Relaxed surfaces of TlErZnS3 (R3m)

Miller indices refer to the conventional cell with roughly a = 3.9 Å, c = 31.7 Å. A slab's termination, or an adsorbate's site, needn't be the most stable one. Unless it was free, the lattice is the bulk crystal's, which may come from another functional.

A (11-20) slab (6 Er, 18 S, 6 Tl and 6 Zn atoms), relaxed in r2SCAN+rVV10:
36
Lattice="6.7387 0 0 2.2462 10.6565 0 0 0 25.0065" pbc="T T F"
S 6.583 0.074 7.549
S 2.331 2.965 7.45
Tl 4.49 8.243 7.577
S 6.778 6.179 7.757
Er 4.536 1.602 7.855
Zn 1.937 5.043 8.22
Er 1.126 1.498 9.382
Tl 7.905 8.529 9.411
S 3.379 0.027 9.532
S 5.663 3.042 9.62
Zn 5.672 5.416 9.615
S 3.419 6.138 9.616
S 2.242 2.996 11.432
S 0.033 0.096 11.509
Er 4.517 1.578 11.607
Zn 2.265 5.327 11.573
S 6.776 6.113 11.577
Tl 4.516 8.483 11.634
Er 1.148 1.578 13.4
Zn 5.634 5.327 13.433
S 3.407 6.113 13.429
Tl 7.885 8.483 13.373
S 3.403 0.096 13.498
S 5.611 2.996 13.574
S 2.293 3.042 15.387
Zn 2.303 5.416 15.391
S 6.788 6.138 15.391
S 0.01 0.027 15.475
Er 4.495 1.498 15.625
Tl 4.535 8.529 15.595
Zn 5.306 5.043 16.786
Er 1.166 1.602 17.151
S 3.408 6.179 17.25
Tl 7.859 8.243 17.429
S 3.214 0.074 17.458
S 5.701 2.965 17.556

A (11-20) slab (9 Er, 27 S, 9 Tl and 9 Zn atoms), relaxed in r2SCAN+rVV10 with the first 18 atoms held:
54
Lattice="6.7387 0 0 2.2462 10.6565 0 0 0 30.8423" pbc="T T F"
S 3.369 0.026 13.476
Er 1.123 1.54 13.476
S 5.616 2.993 13.476
Zn 5.616 5.326 13.476
S 3.369 6.097 13.476
Tl 7.862 8.453 13.476
S 6.739 0.026 15.421
Er 4.492 1.54 15.421
S 2.246 2.993 15.421
Zn 2.246 5.326 15.421
S 6.739 6.097 15.421
Tl 4.492 8.453 15.421
S 3.369 0.026 17.366
Er 1.123 1.54 17.366
S 5.616 2.993 17.366
Zn 5.616 5.326 17.366
S 3.369 6.097 17.366
Tl 7.862 8.453 17.366
S 2.312 2.936 7.459
S 6.571 0.045 7.551
Tl 4.459 8.195 7.578
Er 4.52 1.57 7.834
S 6.752 6.144 7.775
Zn 1.91 5.007 8.239
Er 1.104 1.469 9.401
Tl 7.895 8.502 9.428
S 5.605 10.646 9.51
S 5.638 3.008 9.607
Zn 5.651 5.385 9.64
S 3.392 6.095 9.645
S 0.021 0.062 11.515
S 2.227 2.957 11.452
Er 4.497 1.527 11.56
Zn 2.229 5.288 11.599
S 6.75 6.1 11.597
Tl 4.475 8.455 11.562
Zn 2.229 5.288 19.243
S 6.75 6.1 19.245
S 0.021 0.062 19.327
Er 4.497 1.527 19.283
Tl 4.475 8.455 19.28
S 2.227 2.957 19.39
S 5.638 3.008 21.235
Zn 5.651 5.385 21.202
S 3.392 6.095 21.198
S 5.605 10.646 21.332
Er 1.104 1.469 21.441
Tl 7.895 8.502 21.414
Zn 1.91 5.007 22.604
Er 4.52 1.57 23.008
S 6.752 6.144 23.067
S 6.571 0.045 23.292
Tl 4.459 8.195 23.264
S 2.312 2.936 23.383
